Relaxed point defects in Hf3BN2 (Immm)

Each is one defect in a periodic cell, named by the atoms that it adds and removes. Nearby atoms may have rearranged, and its site needn't be the most stable one. Unless it was free, the lattice is the bulk crystal's, which may come from another functional.

One interstitial Ni atom (B12Hf36N24Ni), relaxed in r2SCAN with the lattice free:
73
Lattice="0 -9.2604 0 -9.8826 4.6302 0 0 -4.6302 -9.8733" pbc="T T T"
Hf -1.643 -11.61 -8.235
N -4.928 -9.258 -8.235
N -1.643 -9.288 -8.234
N -8.186 -9.25 -8.212
Hf -4.946 -6.965 -8.209
Hf -8.199 -6.907 -8.193
N -8.242 -4.628 -8.235
N -4.983 -4.619 -8.212
Hf -8.224 -2.335 -8.209
Hf -4.971 -2.277 -8.193
N -1.643 -4.611 -8.144
Hf -1.643 -7.094 -8.028
Hf -6.587 -9.262 -6.602
Hf -3.304 -9.303 -6.575
N -9.872 -6.96 -6.578
N -3.303 -6.964 -6.552
N -6.576 -6.946 -6.566
Hf -9.865 -4.673 -6.575
Hf -6.582 -4.632 -6.602
Hf -3.286 -4.633 -6.587
Hf -0.001 -4.633 -6.587
N -9.867 -2.334 -6.552
N -6.594 -2.316 -6.566
N -3.297 -2.329 -6.578
Hf -4.953 -6.955 -4.95
Hf -8.217 -2.325 -4.95
Hf -1.643 -2.337 -4.982
B -1.643 -9.283 -4.937
Hf -8.217 -6.955 -4.93
Hf -1.643 -6.967 -4.899
B -1.643 -4.653 -4.944
B -8.235 -4.64 -4.935
B -4.935 -4.64 -4.945
Hf -4.953 -2.325 -4.93
B -8.235 -0.01 -4.945
B -4.935 -0.01 -4.935
Hf -3.286 -9.263 -3.293
Hf -0.001 -9.263 -3.293
N -3.297 -6.96 -3.302
N -6.594 -6.946 -3.315
Hf -3.304 -4.673 -3.305
Hf -6.587 -4.632 -3.278
N -9.872 -2.329 -3.302
N -6.576 -2.316 -3.315
N -3.303 -2.334 -3.329
Hf -9.865 -0.042 -3.305
Hf -6.582 -0.002 -3.278
N -9.867 2.296 -3.329
Hf -1.643 -2.464 -1.852
N -1.643 -9.242 -1.736
Hf -4.971 -6.907 -1.688
N -8.186 -4.619 -1.669
Hf -8.199 -2.277 -1.688
Hf -4.946 -2.335 -1.672
N -4.983 0.011 -1.669
Hf -8.224 2.295 -1.672
Hf -1.643 -6.98 -1.645
N -1.643 -4.658 -1.646
N -4.928 -4.628 -1.646
N -8.242 0.003 -1.646
B -3.309 -6.919 -0.004
Hf -6.494 -4.616 -0.004
Hf -3.288 -4.618 -0.004
Hf -9.527 -4.515 -0.004
B -9.861 -2.289 -0.004
B -6.576 -2.304 -0.004
B -3.272 -2.286 -0.004
B -0.015 -2.286 -0.004
Ni -1.643 -1.017 -0.004
Hf -9.882 0.012 -0.004
Hf -6.676 0.014 -0.004
Hf -3.642 0.115 -0.004
B -6.593 2.327 -0.004
